Relaxed crystal structures

TiFeCo4Si2 (R-3m), relaxed in r2SCAN:
{"group": "R-3m", "cell": {"a": 4.005, "c": 19.577}, "sites": [["Ti", "3a", 0, 0, 0], ["Fe", "3b", 0, 0, 0.5], ["Si", "6c", 0, 0, 0.2509], ["Co", "6c", 0, 0, 0.127], ["Co", "6c", 0, 0, 0.3775]]}

HfFeCo4Sn2 (R-3m), relaxed in r2SCAN:
{"group": "R-3m", "cell": {"a": 4.32, "c": 21.091}, "sites": [["Hf", "3a", 0, 0, 0], ["Fe", "3b", 0, 0, 0.5], ["Sn", "6c", 0, 0, 0.2494], ["Co", "6c", 0, 0, 0.1277], ["Co", "6c", 0, 0, 0.3793]]}

FeCo3AlSi (Immm), relaxed in r2SCAN:
{"group": "Immm", "cell": {"a": 3.964, "b": 11.902, "c": 5.607}, "sites": [["Al", "2a", 0, 0, 0], ["Al", "2c", 0.5, 0.5, 0], ["Fe", "4g", 0, 0.3354, 0], ["Si", "4h", 0, 0.3345, 0.5], ["Co", "4j", 0.5, 0, 0.2449], ["Co", "8l", 0, 0.1709, 0.2483]]}

FeCo3AlSi (Immm), relaxed in PBE:
{"group": "Immm", "cell": {"a": 3.996, "b": 12.004, "c": 5.655}, "sites": [["Al", "2a", 0, 0, 0], ["Al", "2c", 0.5, 0.5, 0], ["Fe", "4g", 0, 0.3364, 0], ["Si", "4h", 0, 0.3333, 0.5], ["Co", "4j", 0.5, 0, 0.2432], ["Co", "8l", 0, 0.1709, 0.2474]]}

FeCo4Ge3 (Im-3m), relaxed in r2SCAN:
{"group": "Im-3m", "cell": {"a": 5.737}, "sites": [["Fe", "2a", 0, 0, 0], ["Ge", "6b", 0, 0.5, 0.5], ["Co", "8c", 0.25, 0.25, 0.25]]}

FeCo3AlSi (P3m1), relaxed in r2SCAN:
{"group": "P3m1", "cell": {"a": 3.96, "c": 4.871}, "sites": [["Fe", "1a", 0, 0, 0], ["Co", "1a", 0, 0, 0.5067], ["Al", "1c", "2/3", "1/3", 0.3253], ["Co", "1c", "2/3", "1/3", 0.8256], ["Si", "1b", "1/3", "2/3", 0.6667], ["Co", "1b", "1/3", "2/3", 0.1595]]}
